Computed properties of ScRh2Ga4 (R-3m)

This crystal was built from ScIr2Ga4 (R-3m; itself a constructed crystal) by replacing Ir by Rh.

Method
The DFT code relaxed the cell in r2SCAN, with the DFT code's soft PAW datasets, plane waves to 500 eV, Gaussian smearing of 0.1 eV. A copy was also relaxed with the hybrid HSE12s, PBEsol and the machine-learned potential MACE-MPA-0.

Computing times, on virtual CPUs of a shared AMD EPYC server
Method | k-points | One run
r2SCAN | 11×11×11 | 86 s on 1 CPU
PBEsol | 11×11×11 | 57 s on 1 CPU
r2SCAN+rVV10 | 11×11×11 | 86 s on 4 CPUs
HSE12s | 9×9×9 | 44 s on 12 CPUs
MACE-MPA-0 | n/a | under 1 s on 1 CPU
PBEsol+DMFT (w2dynamics) | 10×10×10 | not given
One run is the wall time to compute the 7-atom cell from scratch, at fixed geometry with those k-points, plus any analysis of its bands, orbitals and charges, which differs between methods. DMFT's k-points and times are for primitive cells, which can have fewer atoms, and one run covers its bands and all the iterations of its loop.

HSE12s tends to make a metal's bands too wide and its moments too large, so a GGA is often nearer to measurement. HSE12s is a refit of the screened hybrid HSE06, with more exact exchange of half the range. The density of states is a broadened average over interpolated bands, and can be 20% or more from the value at the Fermi level itself.

Structure
data_ScRh2Ga4
_symmetry_space_group_name_H-M 'R-3m'
_symmetry_Int_Tables_number 166
_cell_length_a 4.316
_cell_length_b 4.316
_cell_length_c 20.705
_cell_angle_alpha 90
_cell_angle_beta 90
_cell_angle_gamma 120
loop_
_atom_site_label
_atom_site_fract_x
_atom_site_fract_y
_atom_site_fract_z
Sc1 0 0 0
Ga1 0 0 0.1342
Ga2 0 0 0.3948
Rh1 0 0 0.2552

Properties
Property | r2SCAN | HSE12s | PBEsol | MACE-MPA-0
Formation energy (eV/atom) | −0.702 | n/a | −0.676 | −0.681
Volume per atom (Å³) | 15.91 | 15.84 | 15.70 | 16.47
Bulk modulus (GPa) | 136 | n/a | 135 | 110
Density of states at E_F (states/eV per atom) | 0.45 | 0.35 | 0.49 | n/a
Shear modulus (GPa) | 41 | n/a | 38 | 32
Debye temperature from elasticity (K) | 303 | n/a | 292 | 271
Highest phonon at Γ (cm⁻¹) | n/a | n/a | 281 | 248

It has no band gap in r2SCAN, and the states at the Fermi level are mainly Ga p, Rh d and Sc d. It has none in HSE12s either. Dynamical mean-field theory (PBEsol+DMFT in w2dynamics; U = 4.5 eV and J = 0.67 eV on Rh d) describes the paramagnet at 600 K. Such results depend on U and J. The paramagnet is a Fermi liquid. It has a mass enhancement of 1.0 and no large unscreened d moment.

Stability
At 0 K, PBEsol finds no imaginary vibration at the zone centre.